Relaxed surfaces of ScGaZn2O5 (P63/mmc)

Miller indices refer to the conventional cell with roughly a = 3.2 Å, c = 22.4 Å. A slab's termination, or an adsorbate's site, needn't be the most stable one. Unless it was free, the lattice is the bulk crystal's, which may come from another functional.

A (10-10) slab (8 Ga, 40 O, 8 Sc and 16 Zn atoms), relaxed in r2SCAN:
72
Lattice="3.2614 0 0 0 22.2816 0 0 0 25.2563" pbc="T T F"
O 0 16.711 7.358
O 0 12.024 7.603
O 0 21.399 7.603
Zn 0 13.911 7.691
Zn 0 19.511 7.691
Ga 1.631 16.711 8.152
O 1.631 3.762 8.293
O 1.631 7.379 8.293
O 1.631 14.64 8.318
O 1.631 18.782 8.318
Sc 1.631 11.15 8.501
Sc 1.631 22.272 8.501
Ga 1.631 5.57 8.571
Zn 0 3.112 9.23
Zn 0 8.029 9.23
O 0 1.134 9.365
O 0 10.007 9.365
O 0 5.57 9.524
O 1.631 16.711 10.108
O 1.631 12.102 10.286
Zn 1.631 14.09 10.261
Zn 1.631 19.332 10.261
O 1.631 21.32 10.286
Ga 0 16.711 11.039
O 0 14.716 11.134
O 0 18.706 11.134
Sc 0 0.115 11.24
Sc 0 11.026 11.24
O 0 3.588 11.267
O 0 7.552 11.267
Ga 0 5.57 11.374
O 1.631 1.031 12.211
Zn 1.631 3.004 12.196
Zn 1.631 8.137 12.196
O 1.631 10.11 12.211
O 1.631 5.57 12.324
O 0 16.711 12.933
O 0 12.172 13.045
O 0 21.251 13.045
Zn 0 14.145 13.06
Zn 0 19.278 13.06
Ga 1.631 16.711 13.883
Sc 1.631 11.255 14.016
O 1.631 14.729 13.989
O 1.631 18.693 13.989
Sc 1.631 22.167 14.016
O 1.631 3.575 14.123
O 1.631 7.566 14.123
Ga 1.631 5.57 14.218
O 0 0.962 14.97
Zn 0 2.949 14.996
Zn 0 8.191 14.996
O 0 10.179 14.97
O 0 5.57 15.148
O 1.631 16.711 15.733
O 1.631 12.275 15.891
O 1.631 21.147 15.891
Zn 1.631 14.253 16.026
Zn 1.631 19.17 16.026
Ga 0 16.711 16.685
Sc 0 0.009 16.755
Sc 0 11.131 16.755
O 0 3.499 16.938
O 0 7.642 16.938
O 0 14.903 16.963
O 0 18.52 16.963
Ga 0 5.57 17.105
Zn 1.631 2.77 17.565
Zn 1.631 8.37 17.565
O 1.631 0.883 17.653
O 1.631 10.258 17.653
O 1.631 5.57 17.899

A (21-30) slab (20 Ga, 100 O, 20 Sc and 40 Zn atoms), relaxed in r2SCAN:
180
Lattice="8.6288 0 0 0 22.2816 0 0 0 25.2196" pbc="T T F"
O 0.563 16.711 7.373
O 2.369 3.745 7.635
O 2.369 7.396 7.635
O 0.745 12.169 7.593
O 0.745 21.254 7.593
Zn 0.873 14.08 7.656
O 2.615 14.864 7.695
O 2.615 18.559 7.695
Zn 0.873 19.342 7.656
Ga 2.585 5.57 7.897
Ga 2.32 16.711 7.854
Sc 2.391 0.073 8.074
Sc 2.391 11.068 8.074
O 4.402 5.57 8.164
O 4.096 1.126 8.257
Zn 4.013 3.033 8.326
Zn 4.013 8.107 8.326
O 4.096 10.014 8.257
O 6.164 16.711 8.494
O 7.927 3.756 8.719
O 7.927 7.385 8.719
O 6.241 12.194 8.664
Ga 7.975 16.711 8.726
O 6.241 21.228 8.664
Zn 6.27 14.079 8.802
O 8.083 14.675 8.837
O 8.083 18.748 8.837
Zn 6.27 19.343 8.802
Ga 8.012 5.57 8.969
Sc 8.037 11.345 8.981
Sc 8.037 22.078 8.981
Zn 1.127 3.118 9.085
Zn 1.127 8.023 9.085
O 1.174 1.098 9.257
O 1.257 5.57 9.296
O 1.174 10.043 9.257
Zn 3.106 14.164 9.507
Zn 3.106 19.258 9.507
O 3.062 12.161 9.587
O 3.096 16.711 9.611
O 3.062 21.261 9.587
Sc 4.985 0.078 9.831
Sc 4.985 11.063 9.831
Ga 4.926 5.57 9.912
Ga 4.967 16.711 9.867
O 4.917 3.565 9.954
O 4.917 7.576 9.954
O 4.92 14.713 9.974
O 4.92 18.709 9.974
O 6.831 1.044 10.249
Zn 6.812 3.017 10.18
Zn 6.812 8.124 10.18
O 6.831 10.097 10.249
O 6.739 5.57 10.374
O 8.618 16.711 10.591
O 0.03 12.172 10.699
Zn 0.035 14.149 10.686
Zn 0.035 19.273 10.686
O 0.03 21.25 10.699
O 1.842 3.572 10.967
Ga 1.876 5.57 11.041
O 1.842 7.569 10.967
O 1.877 14.722 10.989
Ga 1.839 16.711 10.987
O 1.877 18.7 10.989
Sc 1.875 0.051 11.082
Sc 1.875 11.09 11.082
O 3.703 1.011 11.39
Zn 3.686 2.974 11.386
O 3.717 5.57 11.4
Zn 3.686 8.167 11.386
O 3.703 10.13 11.39
O 5.56 12.135 11.707
O 5.534 16.711 11.689
O 5.56 21.287 11.707
Zn 5.524 14.093 11.775
Zn 5.524 19.329 11.775
O 7.405 3.577 12.037
O 7.405 7.563 12.037
Ga 7.384 16.711 12.03
Sc 7.362 0.034 12.103
Ga 7.392 5.57 12.113
Sc 7.362 11.107 12.103
O 7.387 14.729 12.055
O 7.387 18.693 12.055
O 0.623 1.023 12.449
Zn 0.621 2.995 12.415
Zn 0.621 8.146 12.415
O 0.623 10.118 12.449
O 0.628 5.57 12.45
O 2.458 12.164 12.771
Zn 2.46 14.135 12.804
O 2.453 16.711 12.769
Zn 2.46 19.287 12.804
O 2.458 21.259 12.771
Sc 4.349 11.174 13.117
Ga 4.318 16.711 13.106
Sc 4.349 22.248 13.117
O 4.324 3.589 13.165
Ga 4.326 5.57 13.19
O 4.324 7.552 13.165
O 4.305 14.718 13.182
O 4.305 18.704 13.182
Zn 6.187 2.952 13.445
Zn 6.187 8.189 13.445
O 6.151 0.994 13.513
O 6.176 5.57 13.531
O 6.151 10.147 13.513
O 8.008 12.152 13.83
Zn 8.025 14.114 13.833
O 7.994 16.711 13.82
Zn 8.025 19.308 13.833
O 8.008 21.27 13.83
Sc 1.207 11.192 14.138
Sc 1.207 22.23 14.138
O 1.204 3.581 14.23
Ga 1.243 5.57 14.233
O 1.204 7.559 14.23
Ga 1.206 16.711 14.179
O 1.24 14.712 14.252
O 1.24 18.71 14.252
O 3.052 1.031 14.52
Zn 3.047 3.008 14.533
Zn 3.047 8.132 14.533
O 3.052 10.11 14.52
O 3.093 5.57 14.628
O 4.972 16.711 14.846
O 4.879 12.185 14.97
Zn 4.898 14.158 15.04
Zn 4.898 19.265 15.04
O 4.879 21.237 14.97
O 6.79 3.573 15.245
O 6.79 7.568 15.245
O 6.793 14.705 15.266
Ga 6.784 16.711 15.308
O 6.793 18.717 15.266
Ga 6.744 5.57 15.353
Sc 6.726 11.219 15.389
Sc 6.726 22.204 15.389
O 0.02 1.021 15.632
O 8.614 5.57 15.608
O 0.02 10.12 15.632
Zn 8.605 3.023 15.713
Zn 8.605 8.118 15.713
O 1.825 16.711 15.924
O 1.908 12.239 15.963
O 1.908 21.183 15.963
Zn 1.955 14.259 16.134
Zn 1.955 19.164 16.134
Sc 3.674 0.204 16.239
Sc 3.674 10.937 16.239
Ga 3.699 16.711 16.25
Zn 5.44 2.938 16.417
O 3.628 3.534 16.383
O 3.628 7.607 16.383
Zn 5.44 8.203 16.417
Ga 3.736 5.57 16.493
O 3.783 14.896 16.5
O 3.783 18.526 16.5
O 5.47 1.054 16.556
O 5.47 10.087 16.556
O 5.546 5.57 16.726
Zn 7.697 14.174 16.894
Zn 7.697 19.248 16.894
O 7.614 12.267 16.962
O 7.614 21.155 16.962
Sc 0.69 11.214 17.145
O 7.309 16.711 17.055
Sc 0.69 22.208 17.145
Ga 0.496 16.711 17.323
Ga 0.762 5.57 17.365
O 0.467 3.723 17.525
O 0.467 7.418 17.525
O 2.337 1.028 17.626
Zn 2.208 2.94 17.564
Zn 2.208 8.201 17.564
O 2.337 10.113 17.626
O 0.713 14.886 17.585
O 0.713 18.537 17.585
O 2.519 5.57 17.846

A (11-20) slab (14 Ga, 70 O, 14 Sc and 28 Zn atoms), relaxed in r2SCAN:
126
Lattice="5.6489 0 0 0 22.2816 0 0 0 24.6842" pbc="T T F"
O 5.523 3.733 7.312
O 5.523 7.408 7.312
O 0.126 14.874 7.312
O 0.126 18.549 7.312
O 1.948 5.57 7.407
O 3.7 16.711 7.407
Ga 0.119 5.57 7.514
Ga 5.53 16.711 7.514
O 1.708 1.075 7.577
Zn 1.611 2.981 7.648
Zn 1.611 8.16 7.648
O 1.708 10.065 7.577
O 3.941 12.216 7.577
Zn 4.038 14.122 7.648
Zn 4.038 19.301 7.648
O 3.941 21.206 7.577
Sc 0 0 7.708
Sc 0 11.141 7.708
Sc 2.824 0 8.999
Zn 4.674 3.067 8.997
Ga 2.806 5.57 9.012
Zn 4.674 8.074 8.997
Sc 2.824 11.141 8.999
Zn 0.974 14.208 8.997
Ga 2.842 16.711 9.012
Zn 0.974 19.214 8.997
O 4.705 1.065 9.09
O 2.785 3.565 9.074
O 4.686 5.57 9.122
O 2.785 7.576 9.074
O 4.705 10.075 9.09
O 0.944 12.206 9.09
O 2.864 14.706 9.074
O 0.963 16.711 9.122
O 2.864 18.717 9.074
O 0.944 21.216 9.09
O 1.874 0.995 10.716
Zn 1.877 2.952 10.729
O 5.643 3.579 10.684
Ga 0.011 5.57 10.714
O 1.894 5.57 10.702
O 5.643 7.562 10.684
Zn 1.877 8.189 10.729
O 1.874 10.146 10.716
O 3.775 12.136 10.716
Zn 3.772 14.093 10.729
O 0.006 14.72 10.684
O 3.754 16.711 10.702
Ga 5.638 16.711 10.714
O 0.006 18.703 10.684
Zn 3.772 19.329 10.729
O 3.775 21.287 10.716
Sc 0 0 10.769
Sc 0 11.141 10.769
Sc 2.824 0 12.342
O 4.718 1.027 12.342
Zn 4.719 2.996 12.342
O 2.828 3.589 12.342
Ga 2.824 5.57 12.342
O 4.718 5.57 12.342
O 2.828 7.552 12.342
Zn 4.719 8.145 12.342
O 4.718 10.114 12.342
Sc 2.824 11.141 12.342
O 0.931 12.168 12.342
Zn 0.93 14.136 12.342
O 2.821 14.729 12.342
O 0.931 16.711 12.342
Ga 2.825 16.711 12.342
O 2.821 18.693 12.342
Zn 0.93 19.286 12.342
O 0.931 21.255 12.342
Sc 0 0 13.915
Sc 0 11.141 13.915
O 1.874 0.995 13.968
Zn 1.877 2.952 13.955
O 5.643 3.579 14
Ga 0.011 5.57 13.97
O 1.894 5.57 13.982
O 5.643 7.562 14
Zn 1.877 8.189 13.955
O 1.874 10.146 13.968
O 3.775 12.136 13.968
Zn 3.772 14.093 13.955
O 0.006 14.72 14
O 3.754 16.711 13.982
Ga 5.638 16.711 13.97
O 0.006 18.703 14
Zn 3.772 19.329 13.955
O 3.775 21.287 13.968
O 4.705 1.065 15.594
O 2.785 3.565 15.61
O 4.686 5.57 15.562
O 2.785 7.576 15.61
O 4.705 10.075 15.594
O 0.944 12.206 15.594
O 2.864 14.706 15.61
O 0.963 16.711 15.562
O 2.864 18.717 15.61
O 0.944 21.216 15.594
Sc 2.824 0 15.685
Zn 4.674 3.067 15.687
Ga 2.806 5.57 15.672
Zn 4.674 8.074 15.687
Sc 2.824 11.141 15.685
Zn 0.974 14.208 15.687
Ga 2.842 16.711 15.672
Zn 0.974 19.214 15.687
Sc 0 0 16.976
Zn 1.611 2.981 17.037
Zn 1.611 8.16 17.037
Sc 0 11.141 16.976
Zn 4.038 14.122 17.037
Zn 4.038 19.301 17.037
O 1.708 1.075 17.107
O 1.708 10.065 17.107
O 3.941 12.216 17.107
O 3.941 21.206 17.107
Ga 0.119 5.57 17.17
Ga 5.53 16.711 17.17
O 1.948 5.57 17.277
O 3.7 16.711 17.277
O 5.523 3.733 17.372
O 5.523 7.408 17.372
O 0.126 14.874 17.372
O 0.126 18.549 17.372

A (10-12) slab (8 Ga, 40 O, 8 Sc and 16 Zn atoms), relaxed in r2SCAN with the first 26 atoms held:
72
Lattice="3.2614 0 0 0 22.9865 0 0 0 26.8217" pbc="T T F"
O 0 11.322 11.379
O 0 4.474 11.586
Zn 0 13.217 11.859
Sc 1.631 10.105 12.042
Sc 0 21.598 12.042
Zn 0 6.994 12.224
O 0 15.736 12.498
O 0 8.889 12.705
O 0 2.098 12.926
O 1.631 13.591 12.926
Zn 0 18.255 13.137
O 1.631 22.352 13.204
Ga 0 4.011 13.411
Ga 1.631 15.505 13.411
O 0 20.15 13.617
Zn 1.631 1.261 13.685
O 0 5.925 13.896
O 1.631 17.418 13.896
O 1.631 10.627 14.117
O 1.631 3.78 14.323
Zn 1.631 12.522 14.597
Sc 0 9.411 14.78
Sc 1.631 20.904 14.78
Zn 1.631 6.299 14.962
O 1.631 15.042 15.236
O 1.631 8.194 15.443
O 2.69 4.17 6.767
Zn 1.071 3.168 7.221
O 0.348 1.537 7.922
Ga 2.846 5.533 7.971
O 3.002 7.294 8.344
O 1.607 12.031 8.749
O 1.219 4.993 8.844
Sc 1.895 0.96 9.105
Zn 1.622 13.894 9.259
Zn 1.38 7.747 9.386
Sc 3.242 10.966 9.389
O 1.625 16.187 9.674
O 1.583 9.61 9.943
O 1.808 2.731 10.192
O 3.252 14.162 10.196
O 0.213 0.229 10.32
Ga 3.256 16.147 10.542
Ga 1.612 4.711 10.648
Zn 1.626 18.961 10.733
Zn 0.188 2.052 11.062
O 1.628 6.632 11.097
O 3.258 18.038 11.105
O 1.647 20.756 11.07
O 1.634 1.478 15.716
O 0.002 12.884 15.725
Zn 1.443 17.464 15.76
O 3.246 21.746 15.751
Zn 0.004 0.555 16.089
Ga 0.019 14.805 16.174
Ga 1.636 3.369 16.28
O 1.418 19.287 16.502
O 1.64 5.354 16.626
O 3.084 16.785 16.629
O 0.048 9.906 16.879
O 0.006 3.329 17.148
Sc 1.65 8.55 17.433
Zn 0.251 11.769 17.436
Zn 0.009 5.622 17.562
Sc 2.997 18.556 17.717
O 0.412 14.523 17.978
O 0.024 7.485 18.072
O 1.89 12.222 18.478
Ga 2.046 13.983 18.851
O 1.282 17.979 18.9
Zn 0.56 16.348 19.601
O 2.202 15.346 20.055
